Relaxed surfaces of C5Ti6Sb (R3m)

Miller indices refer to the conventional cell with roughly a = 3.1 Å, c = 50.1 Å. A slab's termination, or an adsorbate's site, needn't be the most stable one. Unless it was free, the lattice is the bulk crystal's, which may come from another functional.

A (1 0 -1 10) slab (25 C, 5 Sb and 30 Ti atoms), relaxed in r2SCAN with the first 21 atoms held:
60
Lattice="3.1082 0 0 0 18.9723 0 0 0 26.347" pbc="T T F"
C 0 16.92 11.206
Ti 1.554 18.383 11.439
C 0 1.014 11.597
Sb 0 4.781 11.612
Ti 1.554 2.38 11.882
Ti 0 7.678 12.093
C 1.554 9.051 12.375
Ti 0 10.651 12.534
C 1.554 12.117 12.766
Ti 0 13.649 12.962
C 1.554 15.155 13.172
Ti 0 16.656 13.384
C 1.554 18.193 13.578
Ti 0 0.684 13.811
C 1.554 2.287 13.969
Sb 1.554 6.054 13.984
Ti 0 3.653 14.254
Ti 1.554 8.951 14.465
C 0 10.324 14.747
Ti 1.554 11.924 14.906
C 0 13.39 15.138
Ti 0 5.39 7.552
C 1.554 6.681 7.596
Ti 0 8.255 7.974
C 1.554 9.684 8.049
Ti 0 11.19 8.377
C 1.554 12.681 8.462
Sb 1.554 3.275 8.649
Ti 0 14.149 8.772
C 1.554 15.673 8.855
Ti 0 17.083 9.155
C 1.554 18.67 9.231
Ti 0 1.002 9.468
Ti 1.554 6.418 9.761
C 0 7.851 10.024
Ti 1.554 9.405 10.23
C 0 10.897 10.421
Ti 1.554 12.399 10.648
C 0 13.909 10.823
Ti 1.554 15.392 11.055
Ti 1.554 14.92 15.29
C 0 16.404 15.525
Ti 1.554 17.917 15.698
C 0 0.455 15.93
Ti 1.554 1.939 16.119
C 0 3.527 16.333
Ti 1.554 4.914 16.616
Sb 0 7.437 16.582
Ti 0 10.301 16.929
C 1.554 11.61 17.117
Ti 0 13.223 17.185
C 1.554 14.629 17.491
Ti 0 16.168 17.572
C 1.554 17.641 17.89
Ti 0 0.166 17.97
C 1.554 1.69 18.305
Ti 0 3.12 18.39
C 1.554 4.726 18.777
Ti 0 6.025 18.955
Sb 1.554 8.566 19.328

A (0001) slab (10 C, 2 Sb and 12 Ti atoms), relaxed in r2SCAN with the first 14 atoms held:
24
Lattice="3.1082 0 0 0 5.3835 0 0 0 31.4165" pbc="T T F"
Ti 0 1.795 12.086
Ti 1.554 4.486 12.086
C 1.554 0.897 13.268
C 0 3.589 13.268
Ti 0 0 14.525
Ti 1.554 2.692 14.525
C 0 1.795 15.753
C 1.554 4.486 15.753
Ti 1.554 0.897 16.975
Ti 0 3.589 16.975
C 0 0 18.238
C 1.554 2.692 18.238
Ti 0 1.795 19.417
Ti 1.554 4.486 19.417
Sb 0 1.696 7.433
Ti 1.554 0.896 9.701
Ti 0 3.582 9.668
C 1.554 2.707 10.708
C 0 5.378 10.73
C 1.554 0.882 20.797
C 0 3.595 20.774
Ti 0 0.007 21.836
Ti 1.554 2.694 21.803
Sb 0 1.894 24.071

A (10-17) slab (25 C, 5 Sb and 30 Ti atoms), relaxed in r2SCAN with the first 28 atoms held:
60
Lattice="3.1082 0 0 -1.5541 17.8575 0 0 0 28.9054" pbc="T T F"
Sb 1.554 6.837 11.527
Ti 0 14.501 11.524
C 1.554 15.966 11.932
Ti 0 17.425 12.342
Ti 1.554 9.645 12.39
C 0 1.066 12.738
C 0 10.968 12.851
Ti 1.554 2.485 13.163
Ti 1.554 12.533 13.221
C 0 4.053 13.532
C 0 13.955 13.646
Ti 1.554 5.369 13.996
Sb 0 7.784 14.047
Ti 1.554 15.447 14.043
C 0 16.912 14.452
Ti 0 0.515 14.862
Ti 0 10.592 14.909
C 1.554 2.012 15.257
C 1.554 11.915 15.371
Ti 0 3.431 15.683
Ti 0 13.48 15.741
C 1.554 5 16.052
C 1.554 14.902 16.165
Ti 0 6.316 16.516
Sb 1.554 8.731 16.567
Ti 0 16.394 16.563
C 0 0.002 16.971
Ti 1.554 1.461 17.381
Ti 1.554 7.961 7.597
C 0 9.245 7.786
Ti 1.554 10.741 8.373
Sb 0 5.798 8.584
C 0 12.155 8.633
Ti 1.554 13.6 9.142
C 0 15.078 9.425
Ti 0 8.701 9.899
Ti 1.554 16.494 9.933
C 1.554 0.148 10.229
C 1.554 10.077 10.364
Ti 0 1.508 10.721
Ti 0 11.596 10.761
C 1.554 3.081 10.994
C 1.554 13.044 11.136
Ti 0 4.356 11.345
Ti 1.554 11.579 17.518
C 0 2.924 17.766
C 0 12.872 17.876
Ti 1.554 4.375 18.142
Ti 1.554 14.447 18.171
C 0 5.908 18.556
C 0 15.809 18.671
Ti 1.554 7.267 19.029
Ti 1.554 17.319 18.967
C 1.554 0.882 19.478
Sb 0 9.86 19.646
Ti 0 2.349 19.755
C 1.554 3.8 20.277
Ti 0 5.184 20.525
C 1.554 6.693 21.182
Ti 0 7.898 21.467

A (10-14) slab (20 C, 4 Sb and 24 Ti atoms), relaxed in r2SCAN with the first 26 atoms held:
48
Lattice="3.1082 0 0 0 17.0975 0 0 0 28.8178" pbc="T T F"
C 1.554 2.243 11.693
C 0 14.293 11.859
Ti 0 3.584 12.323
Ti 1.554 15.71 12.473
Ti 0 10.78 12.614
C 1.554 5.081 12.92
C 0 0.002 13.092
C 1.554 12.021 13.265
Ti 0 6.314 13.572
Ti 1.554 1.385 13.713
Ti 0 13.514 13.862
Sb 1.554 8.695 13.979
C 0 2.808 14.325
C 1.554 14.858 14.491
Ti 1.554 4.149 14.955
Ti 0 16.275 15.105
Ti 1.554 11.345 15.245
C 0 5.646 15.551
C 1.554 0.567 15.724
C 0 12.586 15.897
Ti 1.554 6.879 16.204
Ti 0 1.95 16.345
Ti 1.554 14.079 16.494
Sb 0 9.26 16.611
C 1.554 3.373 16.957
C 0 15.423 17.123
Ti 0 9.935 7.504
C 1.554 11.078 7.946
Ti 0 12.482 8.817
C 1.554 13.817 9.249
Sb 0 7.863 9.3
Ti 1.554 10.234 9.964
Ti 0 15.171 9.986
C 1.554 16.581 10.478
C 0 11.471 10.682
Ti 0 0.812 11.19
Ti 1.554 12.935 11.292
Ti 0 4.725 17.528
Ti 1.554 16.85 17.624
C 1.554 6.191 18.181
C 0 1.074 18.335
Ti 1.554 2.483 18.826
Ti 0 7.424 18.88
C 0 3.818 19.568
Sb 1.554 9.803 19.929
Ti 1.554 5.145 20.015
C 0 6.516 20.897
Ti 1.554 7.621 21.466

A (10-14) slab (30 C, 6 Sb and 36 Ti atoms), relaxed in r2SCAN with the first 26 atoms held:
72
Lattice="3.1082 0 0 0 17.0975 0 0 0 34.0813" pbc="T T F"
C 0 2.808 14.325
C 1.554 14.858 14.491
Ti 1.554 4.149 14.955
Ti 0 16.275 15.105
Ti 1.554 11.345 15.245
C 0 5.646 15.551
C 1.554 0.567 15.724
C 0 12.586 15.897
Ti 1.554 6.879 16.204
Ti 0 1.95 16.345
Ti 1.554 14.079 16.494
Sb 0 9.26 16.611
C 1.554 3.373 16.957
C 0 15.423 17.123
Ti 0 4.714 17.587
Ti 1.554 16.84 17.736
Ti 0 11.91 17.877
C 1.554 6.211 18.183
C 0 1.132 18.356
C 1.554 13.151 18.528
Ti 0 7.444 18.836
Ti 1.554 2.515 18.977
Ti 0 14.644 19.126
Sb 1.554 9.825 19.242
C 0 3.938 19.589
C 1.554 15.988 19.755
Ti 0 9.997 7.514
C 1.554 11.127 7.991
Ti 0 12.528 8.853
Sb 0 7.898 9.243
C 1.554 13.858 9.296
Ti 1.554 10.269 10.011
Ti 0 15.209 10.037
C 1.554 16.612 10.52
C 0 11.518 10.71
Ti 0 0.829 11.225
Ti 1.554 12.986 11.329
C 1.554 2.268 11.725
C 0 14.35 11.915
Ti 0 3.534 12.4
Ti 1.554 15.723 12.548
Ti 0 10.855 12.651
C 1.554 5.031 12.918
C 0 0.026 13.129
Sb 1.554 8.601 13.22
C 1.554 12.07 13.302
Ti 0 6.22 13.494
Ti 1.554 1.382 13.764
Ti 0 13.524 13.9
Ti 1.554 5.292 20.206
Ti 0 0.312 20.311
Ti 1.554 12.513 20.604
C 0 6.792 20.82
C 1.554 1.667 20.947
C 0 13.734 21.141
Ti 0 3.069 21.527
Ti 1.554 8.025 21.513
Ti 1.554 15.244 21.665
C 1.554 4.448 22.169
Sb 0 10.439 22.24
C 0 16.503 22.346
Ti 1.554 0.847 22.843
Ti 0 5.814 22.779
C 0 2.152 23.544
C 1.554 7.26 23.477
Ti 1.554 3.546 24.03
Ti 0 8.47 24.234
C 0 4.861 24.788
Ti 1.554 6.162 25.278
Sb 1.554 10.816 25.482
C 0 7.479 26.223
Ti 1.554 8.549 26.855
